Relaxed structures from a DFT study of Si at the Σ7 (321)[-111] symmetric tilt grain boundary in fcc Ir

They can include metastable forms and reference structures, such as a clean host or a free molecule. Learned potentials proposed many of the starting structures, and made any amorphous part.

A periodic cell (143 Ir and 1 Si atoms), relaxed in r2SCAN with the first 24 atoms held:
144
Lattice="8.8796 -4.1531 0 2.2199 8.3061 0 0 0 25.2326" pbc="T T T"
Ir 6.044 -2.515 0.535
Ir 3.824 1.638 0.535
Ir 1.605 5.791 0.535
Ir 3.997 -0.877 0.887
Ir 1.778 3.276 0.887
Ir 8.437 3.276 0.887
Ir 1.645 0.376 1.403
Ir 8.305 0.376 1.403
Ir 6.084 4.529 1.403
Ir 8.294 -2.226 1.959
Ir 6.074 1.927 1.959
Ir 3.854 6.08 1.959
Ir 4.964 -2.226 23.273
Ir 2.744 1.927 23.273
Ir 9.404 1.927 23.273
Ir 4.974 0.376 23.83
Ir 2.755 4.529 23.83
Ir 9.414 4.529 23.83
Ir 7.328 -0.877 24.346
Ir 5.107 3.276 24.346
Ir 2.888 7.429 24.346
Ir 0.495 1.638 24.697
Ir 7.154 1.638 24.697
Ir 4.934 5.791 24.697
Ir 6.106 -0.74 2.47
Ir 3.889 3.413 2.473
Ir 10.547 3.414 2.475
Ir 3.877 0.732 2.978
Ir 1.657 4.89 2.977
Ir 8.314 4.885 2.977
Ir 1.659 2.225 3.481
Ir 8.316 2.22 3.477
Ir 6.095 6.371 3.475
Ir 1.667 -0.442 4.004
Ir 8.328 -0.441 3.995
Ir 6.105 3.712 3.999
Ir 8.324 -3.115 4.503
Ir 6.104 1.035 4.505
Ir 3.88 5.195 4.511
Ir 6.115 -1.64 5.047
Ir 3.899 2.518 5.05
Ir 10.548 2.518 5.05
Ir 3.889 -0.161 5.557
Ir 1.668 3.991 5.551
Ir 8.329 3.994 5.553
Ir 1.657 1.33 6.035
Ir 8.319 1.332 6.036
Ir 6.096 5.481 6.042
Ir 8.339 -1.325 6.582
Ir 6.105 2.819 6.578
Ir 3.893 6.983 6.592
Ir 6.108 0.161 7.069
Ir 3.88 4.317 7.069
Ir 10.542 4.309 7.095
Ir 6.104 -2.516 7.577
Ir 3.879 1.641 7.577
Ir 1.663 5.808 7.602
Ir 3.887 -1.038 8.12
Ir 1.67 3.111 8.108
Ir 8.337 3.118 8.136
Ir 1.639 0.428 8.639
Ir 8.326 0.461 8.618
Ir 6.11 4.594 8.616
Ir 8.332 -2.226 9.146
Ir 6.119 1.94 9.146
Ir 3.868 6.11 9.16
Ir 6.12 -0.723 9.649
Ir 3.898 3.425 9.634
Si 10.566 3.436 9.607
Ir 3.895 0.749 10.133
Ir 1.659 4.902 10.136
Ir 8.323 4.899 10.127
Ir 8.37 2.229 10.646
Ir 1.694 2.229 10.662
Ir 6.143 6.382 10.667
Ir 8.35 -0.368 11.217
Ir 1.751 -0.344 11.235
Ir 6.135 3.778 11.204
Ir 8.257 -3.272 11.647
Ir 3.777 5.033 11.719
Ir 5.976 0.849 11.761
Ir 10.642 2.54 12.012
Ir 6.191 -1.659 12.082
Ir 3.952 2.519 12.075
Ir 9.502 -1.637 13.142
Ir 7.286 2.511 13.136
Ir 5.066 6.658 13.159
Ir 2.673 0.879 13.511
Ir 9.35 0.906 13.494
Ir 7.108 5.021 13.495
Ir 5.021 -0.386 14.019
Ir 2.796 3.769 14.016
Ir 9.472 3.763 13.989
Ir 7.25 -1.933 14.569
Ir 5.03 2.22 14.563
Ir 2.8 6.381 14.556
Ir 0.555 0.742 15.078
Ir 7.223 0.738 15.078
Ir 4.993 4.885 15.085
Ir 2.788 -0.737 15.59
Ir 9.444 -0.733 15.582
Ir 7.228 3.415 15.583
Ir 5.008 -2.223 16.084
Ir 2.787 1.935 16.086
Ir 9.448 1.933 16.084
Ir 5 0.44 16.609
Ir 2.775 4.595 16.608
Ir 9.435 4.594 16.602
Ir 7.221 -1.039 17.117
Ir 5.002 3.11 17.114
Ir 2.781 7.264 17.112
Ir 0.553 1.636 17.651
Ir 7.213 1.635 17.654
Ir 4.992 5.787 17.654
Ir 2.774 0.156 18.162
Ir 9.433 0.159 18.162
Ir 7.215 4.308 18.16
Ir 5.006 -1.332 18.647
Ir 2.787 2.823 18.646
Ir 9.446 2.823 18.645
Ir 7.209 -2.828 19.192
Ir 4.989 1.324 19.193
Ir 2.769 5.48 19.193
Ir 0.561 -0.16 19.676
Ir 7.221 -0.162 19.68
Ir 5.001 3.99 19.679
Ir 9.443 -1.639 20.184
Ir 7.223 2.513 20.185
Ir 5.003 6.666 20.186
Ir 2.775 1.037 20.724
Ir 9.434 1.036 20.724
Ir 7.215 5.189 20.723
Ir 4.999 -0.445 21.232
Ir 2.78 3.708 21.232
Ir 9.439 3.708 21.232
Ir 7.207 -1.937 21.756
Ir 4.987 2.216 21.758
Ir 2.767 6.37 21.757
Ir 0.547 0.732 22.255
Ir 7.208 0.732 22.255
Ir 4.988 4.885 22.254
Ir 2.779 -0.742 22.758
Ir 9.438 -0.742 22.757
Ir 7.218 3.411 22.757

A slab (143 Ir and 1 Si atoms), relaxed in r2SCAN with the first 24 atoms held:
144
Lattice="8.8796 -4.1531 0 2.2199 8.3061 0 0 0 37.08" pbc="T T F"
Ir 4.966 -2.221 16.586
Ir 2.746 1.932 16.586
Ir 9.406 1.932 16.586
Ir 4.966 0.387 17.135
Ir 2.747 4.539 17.135
Ir 9.406 4.539 17.135
Ir 7.329 -0.869 17.655
Ir 5.109 3.284 17.655
Ir 2.889 7.437 17.655
Ir 0.492 1.646 18.005
Ir 7.152 1.646 18.005
Ir 4.932 5.799 18.005
Ir 6.042 -2.507 19.076
Ir 3.822 1.646 19.076
Ir 1.602 5.799 19.076
Ir 3.999 -0.869 19.426
Ir 1.779 3.284 19.426
Ir 8.438 3.284 19.426
Ir 1.636 0.387 19.946
Ir 8.297 0.386 19.946
Ir 6.076 4.539 19.946
Ir 8.296 -2.221 20.495
Ir 6.076 1.932 20.495
Ir 3.856 6.085 20.495
Ir 9.525 -1.605 6.496
Ir 7.305 2.548 6.497
Ir 5.085 6.701 6.496
Ir 2.789 1.036 6.933
Ir 9.448 1.036 6.933
Ir 7.228 5.189 6.933
Ir 4.989 -0.463 7.405
Ir 2.769 3.69 7.405
Ir 9.429 3.69 7.405
Ir 7.229 -1.944 7.844
Ir 5.009 2.21 7.844
Ir 2.789 6.363 7.844
Ir 0.526 0.702 8.301
Ir 7.186 0.702 8.302
Ir 4.966 4.855 8.301
Ir 2.757 -0.736 8.906
Ir 9.417 -0.736 8.905
Ir 7.197 3.417 8.906
Ir 5.003 -2.207 9.434
Ir 2.783 1.946 9.434
Ir 9.443 1.946 9.434
Ir 5.009 0.461 9.933
Ir 2.789 4.614 9.933
Ir 9.449 4.614 9.933
Ir 7.226 -1.017 10.425
Ir 5.006 3.137 10.425
Ir 2.786 7.29 10.425
Ir 0.546 1.647 10.956
Ir 7.205 1.647 10.956
Ir 4.986 5.8 10.956
Ir 2.766 0.162 11.446
Ir 9.426 0.162 11.446
Ir 7.206 4.315 11.446
Ir 4.996 -1.328 11.952
Ir 2.776 2.825 11.952
Ir 9.436 2.825 11.952
Ir 7.204 -2.828 12.494
Ir 4.984 1.325 12.494
Ir 2.764 5.478 12.493
Ir 0.56 -0.158 12.984
Ir 7.219 -0.158 12.984
Ir 4.999 3.995 12.984
Ir 9.44 -1.636 13.5
Ir 7.22 2.517 13.499
Ir 5 6.67 13.499
Ir 2.777 1.043 14.032
Ir 9.437 1.043 14.032
Ir 7.217 5.196 14.031
Ir 4.998 -0.442 14.543
Ir 2.778 3.711 14.543
Ir 9.438 3.711 14.543
Ir 7.205 -1.934 15.062
Ir 4.985 2.219 15.062
Ir 2.765 6.373 15.062
Ir 0.547 0.732 15.56
Ir 7.207 0.732 15.559
Ir 4.987 4.885 15.56
Ir 2.777 -0.742 16.059
Ir 9.436 -0.742 16.06
Ir 7.217 3.411 16.059
Ir 6.105 -0.741 21.023
Ir 3.886 3.412 21.02
Ir 10.547 3.411 21.02
Ir 3.877 0.733 21.522
Ir 1.657 4.887 21.52
Ir 8.316 4.888 21.52
Ir 1.656 2.22 22.015
Ir 8.314 2.22 22.02
Ir 6.093 6.374 22.019
Ir 1.67 -0.437 22.541
Ir 8.328 -0.439 22.537
Ir 6.108 3.713 22.536
Ir 8.324 -3.109 23.05
Ir 6.107 1.045 23.05
Ir 3.884 5.197 23.05
Ir 6.107 -1.634 23.581
Ir 3.889 2.519 23.577
Ir 10.546 2.515 23.582
Ir 3.888 -0.157 24.098
Ir 1.668 3.996 24.094
Ir 8.321 3.995 24.095
Ir 1.662 1.333 24.597
Ir 8.317 1.326 24.592
Ir 6.091 5.478 24.588
Ir 8.323 -1.323 25.136
Ir 6.105 2.83 25.127
Ir 3.885 6.979 25.127
Ir 6.098 0.159 25.63
Ir 3.872 4.314 25.637
Ir 10.537 4.333 25.58
Ir 6.096 -2.511 26.125
Ir 3.888 1.651 26.125
Ir 1.656 5.804 26.123
Ir 3.895 -1.019 26.659
Ir 1.673 3.119 26.651
Ir 8.337 3.139 26.665
Ir 1.676 0.456 27.149
Ir 8.345 0.469 27.152
Ir 6.12 4.613 27.157
Ir 6.106 1.941 27.641
Ir 8.335 -2.229 27.656
Ir 3.882 6.099 27.651
Ir 6.095 -0.733 28.169
Ir 3.854 3.419 28.182
Ir 10.526 3.42 28.159
Ir 3.879 0.721 28.755
Ir 1.646 4.872 28.771
Ir 8.293 4.859 28.772
Ir 1.676 2.192 29.252
Ir 8.345 2.206 29.26
Ir 6.111 6.373 29.262
Ir 1.679 -0.474 29.671
Ir 8.318 -0.456 29.672
Ir 6.099 3.687 29.683
Ir 8.334 -3.108 30.149
Ir 3.92 5.181 30.145
Ir 6.116 1.032 30.15
Si 1.822 6.722 30.417
Ir 6.191 -1.599 30.58
Ir 3.971 2.541 30.591

A slab (144 Ir and 1 Si atoms), relaxed in r2SCAN with the first 24 atoms held:
145
Lattice="8.8796 -4.1531 0 2.2199 8.3061 0 0 0 37.08" pbc="T T F"
Ir 4.966 -2.221 16.586
Ir 2.746 1.932 16.586
Ir 9.406 1.932 16.586
Ir 4.966 0.387 17.135
Ir 2.747 4.539 17.135
Ir 9.406 4.539 17.135
Ir 7.329 -0.869 17.655
Ir 5.109 3.284 17.655
Ir 2.889 7.437 17.655
Ir 0.492 1.646 18.005
Ir 7.152 1.646 18.005
Ir 4.932 5.799 18.005
Ir 6.042 -2.507 19.076
Ir 3.822 1.646 19.076
Ir 1.602 5.799 19.076
Ir 3.999 -0.869 19.426
Ir 1.779 3.284 19.426
Ir 8.438 3.284 19.426
Ir 1.636 0.387 19.946
Ir 8.297 0.386 19.946
Ir 6.076 4.539 19.946
Ir 8.296 -2.221 20.495
Ir 6.076 1.932 20.495
Ir 3.856 6.085 20.495
Si 3.67 5.136 5.898
Ir 5.133 6.769 6.422
Ir 9.469 -1.642 6.494
Ir 7.293 2.554 6.495
Ir 2.79 1.03 6.934
Ir 9.404 1.025 6.915
Ir 7.264 5.192 6.928
Ir 2.745 3.63 7.306
Ir 5.038 -0.468 7.418
Ir 9.422 3.704 7.402
Ir 7.222 -1.934 7.835
Ir 2.756 6.397 7.816
Ir 5.01 2.194 7.855
Ir 0.538 0.707 8.327
Ir 7.216 0.717 8.321
Ir 4.985 4.867 8.317
Ir 2.764 -0.734 8.896
Ir 9.412 -0.735 8.916
Ir 7.199 3.421 8.903
Ir 4.989 -2.208 9.431
Ir 2.787 1.942 9.438
Ir 9.456 1.947 9.423
Ir 5.009 0.462 9.933
Ir 2.785 4.608 9.923
Ir 9.454 4.615 9.935
Ir 7.214 -1.022 10.436
Ir 5.001 3.14 10.413
Ir 2.794 7.288 10.432
Ir 0.547 1.649 10.958
Ir 7.206 1.65 10.96
Ir 4.978 5.803 10.953
Ir 9.426 0.164 11.442
Ir 7.204 4.316 11.446
Ir 2.766 0.157 11.465
Ir 2.777 2.826 11.95
Ir 9.437 2.826 11.949
Ir 4.997 -1.327 11.95
Ir 7.203 -2.828 12.495
Ir 4.985 1.33 12.495
Ir 2.765 5.479 12.495
Ir 0.558 -0.155 12.987
Ir 7.219 -0.156 12.988
Ir 4.999 3.993 12.984
Ir 9.44 -1.633 13.499
Ir 7.221 2.518 13.502
Ir 5 6.671 13.495
Ir 2.778 1.045 14.031
Ir 9.436 1.042 14.029
Ir 7.215 5.196 14.031
Ir 4.997 -0.443 14.544
Ir 2.778 3.712 14.543
Ir 9.436 3.71 14.542
Ir 7.205 -1.933 15.062
Ir 4.985 2.221 15.064
Ir 2.764 6.37 15.06
Ir 0.546 0.732 15.558
Ir 7.207 0.732 15.56
Ir 4.986 4.888 15.559
Ir 2.777 -0.742 16.06
Ir 9.436 -0.741 16.06
Ir 7.216 3.412 16.06
Ir 6.107 -0.742 21.022
Ir 3.887 3.411 21.022
Ir 10.546 3.411 21.022
Ir 3.877 0.732 21.521
Ir 1.657 4.885 21.522
Ir 8.317 4.885 21.522
Ir 1.655 2.219 22.02
Ir 8.315 2.219 22.019
Ir 6.095 6.373 22.019
Ir 1.668 -0.442 22.538
Ir 8.328 -0.442 22.539
Ir 6.108 3.711 22.539
Ir 8.327 -3.11 23.05
Ir 6.107 1.043 23.049
Ir 3.887 5.196 23.05
Ir 6.11 -1.636 23.582
Ir 3.89 2.517 23.582
Ir 10.55 2.517 23.582
Ir 3.889 -0.158 24.097
Ir 1.67 3.995 24.097
Ir 8.329 3.995 24.097
Ir 1.655 1.324 24.588
Ir 8.314 1.325 24.588
Ir 6.095 5.478 24.588
Ir 8.326 -1.328 25.129
Ir 6.106 2.825 25.129
Ir 3.886 6.978 25.129
Ir 6.096 0.162 25.635
Ir 3.876 4.315 25.635
Ir 10.536 4.315 25.635
Ir 6.096 -2.506 26.125
Ir 3.876 1.647 26.125
Ir 1.656 5.8 26.125
Ir 3.896 -1.016 26.657
Ir 1.676 3.137 26.657
Ir 8.336 3.137 26.657
Ir 1.679 0.461 27.149
Ir 8.339 0.461 27.149
Ir 6.119 4.614 27.149
Ir 8.333 -2.207 27.648
Ir 6.113 1.946 27.648
Ir 3.893 6.099 27.648
Ir 6.087 -0.736 28.177
Ir 3.867 3.417 28.177
Ir 10.527 3.417 28.177
Ir 3.857 0.702 28.78
Ir 1.637 4.855 28.78
Ir 8.296 4.855 28.78
Ir 1.679 2.21 29.237
Ir 8.339 2.21 29.237
Ir 6.119 6.363 29.237
Ir 1.659 -0.463 29.677
Ir 8.319 -0.463 29.677
Ir 6.099 3.69 29.677
Ir 8.338 -3.117 30.149
Ir 6.119 1.036 30.149
Ir 3.899 5.189 30.148
Ir 6.195 -1.605 30.586
Ir 3.975 2.548 30.586
Ir 10.635 2.548 30.586

A slab (144 Ir and 1 Si atoms), relaxed in r2SCAN with the first 24 atoms held:
145
Lattice="8.8796 -4.1531 0 2.2199 8.3061 0 0 0 37.08" pbc="T T F"
Ir 4.966 -2.221 16.586
Ir 2.746 1.932 16.586
Ir 9.406 1.932 16.586
Ir 4.966 0.387 17.135
Ir 2.747 4.539 17.135
Ir 9.406 4.539 17.135
Ir 7.329 -0.869 17.655
Ir 5.109 3.284 17.655
Ir 2.889 7.437 17.655
Ir 0.492 1.646 18.005
Ir 7.152 1.646 18.005
Ir 4.932 5.799 18.005
Ir 6.042 -2.507 19.076
Ir 3.822 1.646 19.076
Ir 1.602 5.799 19.076
Ir 3.999 -0.869 19.426
Ir 1.779 3.284 19.426
Ir 8.438 3.284 19.426
Ir 1.636 0.387 19.946
Ir 8.297 0.386 19.946
Ir 6.076 4.539 19.946
Ir 8.296 -2.221 20.495
Ir 6.076 1.932 20.495
Ir 3.856 6.085 20.495
Ir 9.526 -1.605 6.496
Ir 7.306 2.548 6.496
Ir 5.086 6.701 6.496
Ir 2.789 1.036 6.933
Ir 9.449 1.036 6.933
Ir 7.229 5.189 6.933
Ir 4.99 -0.463 7.405
Ir 2.77 3.69 7.405
Ir 9.43 3.69 7.405
Ir 7.229 -1.944 7.844
Ir 5.01 2.209 7.844
Ir 2.79 6.362 7.844
Ir 0.527 0.702 8.302
Ir 7.187 0.702 8.302
Ir 4.967 4.855 8.302
Ir 2.758 -0.736 8.905
Ir 9.417 -0.736 8.906
Ir 7.198 3.417 8.905
Ir 5.003 -2.207 9.434
Ir 2.784 1.946 9.434
Ir 9.443 1.946 9.434
Ir 5.01 0.461 9.933
Ir 2.79 4.614 9.933
Ir 9.449 4.614 9.933
Ir 7.227 -1.017 10.425
Ir 5.007 3.136 10.425
Ir 2.787 7.289 10.425
Ir 0.546 1.647 10.956
Ir 7.206 1.647 10.956
Ir 4.986 5.8 10.956
Ir 2.767 0.162 11.446
Ir 9.427 0.162 11.446
Ir 7.207 4.315 11.446
Ir 4.996 -1.328 11.952
Ir 2.776 2.825 11.952
Ir 9.436 2.825 11.952
Ir 7.205 -2.829 12.494
Ir 4.985 1.324 12.494
Ir 2.765 5.477 12.494
Ir 0.56 -0.159 12.984
Ir 7.22 -0.159 12.984
Ir 5 3.995 12.984
Ir 9.44 -1.636 13.5
Ir 7.22 2.517 13.499
Ir 5 6.67 13.5
Ir 2.777 1.043 14.032
Ir 9.437 1.043 14.032
Ir 7.217 5.196 14.032
Ir 4.998 -0.442 14.543
Ir 2.778 3.711 14.543
Ir 9.438 3.711 14.543
Ir 7.205 -1.934 15.062
Ir 4.985 2.219 15.062
Ir 2.765 6.372 15.062
Ir 0.547 0.732 15.559
Ir 7.207 0.732 15.559
Ir 4.987 4.885 15.56
Ir 2.777 -0.742 16.059
Ir 9.437 -0.742 16.059
Ir 7.217 3.411 16.059
Ir 6.106 -0.741 21.02
Ir 3.887 3.411 21.021
Ir 10.546 3.412 21.021
Ir 3.876 0.734 21.522
Ir 1.657 4.885 21.523
Ir 8.318 4.885 21.52
Ir 1.654 2.217 22.021
Ir 8.316 2.22 22.019
Ir 6.095 6.374 22.017
Ir 1.668 -0.441 22.538
Ir 8.327 -0.443 22.539
Ir 6.107 3.71 22.537
Ir 6.105 1.043 23.049
Ir 3.888 5.198 23.05
Ir 8.326 -3.111 23.052
Ir 6.111 -1.635 23.579
Ir 3.89 2.518 23.585
Ir 10.55 2.52 23.582
Ir 3.89 -0.16 24.096
Ir 1.669 3.998 24.094
Ir 8.329 3.998 24.093
Ir 1.656 1.326 24.586
Ir 8.313 1.325 24.585
Ir 6.095 5.483 24.585
Ir 8.327 -1.327 25.131
Ir 6.107 2.827 25.13
Ir 3.887 6.98 25.131
Ir 6.095 0.163 25.634
Ir 3.876 4.311 25.616
Ir 10.536 4.317 25.639
Ir 6.097 -2.503 26.121
Ir 3.868 1.65 26.128
Ir 1.657 5.802 26.123
Ir 1.684 3.135 26.649
Ir 8.325 3.131 26.645
Ir 3.892 -1.013 26.668
Ir 8.344 0.462 27.146
Ir 6.12 4.615 27.148
Ir 1.676 0.455 27.158
Ir 6.1 1.946 27.65
Ir 3.898 6.095 27.643
Ir 8.346 -2.206 27.657
Ir 6.089 -0.732 28.177
Ir 3.874 3.419 28.184
Ir 10.522 3.418 28.164
Ir 3.876 0.714 28.763
Ir 1.649 4.86 28.753
Ir 8.327 4.87 28.761
Ir 8.333 2.219 29.246
Ir 6.121 6.348 29.225
Ir 1.647 2.244 29.265
Ir 8.313 -0.45 29.678
Ir 6.15 3.685 29.663
Ir 1.636 -0.523 29.776
Ir 3.9 5.183 30.147
Ir 8.295 -3.129 30.166
Ir 6.155 1.038 30.153
Ir 6.184 -1.599 30.586
Ir 10.58 2.512 30.586
Ir 4.024 2.616 30.658
Si 2.562 0.983 31.182
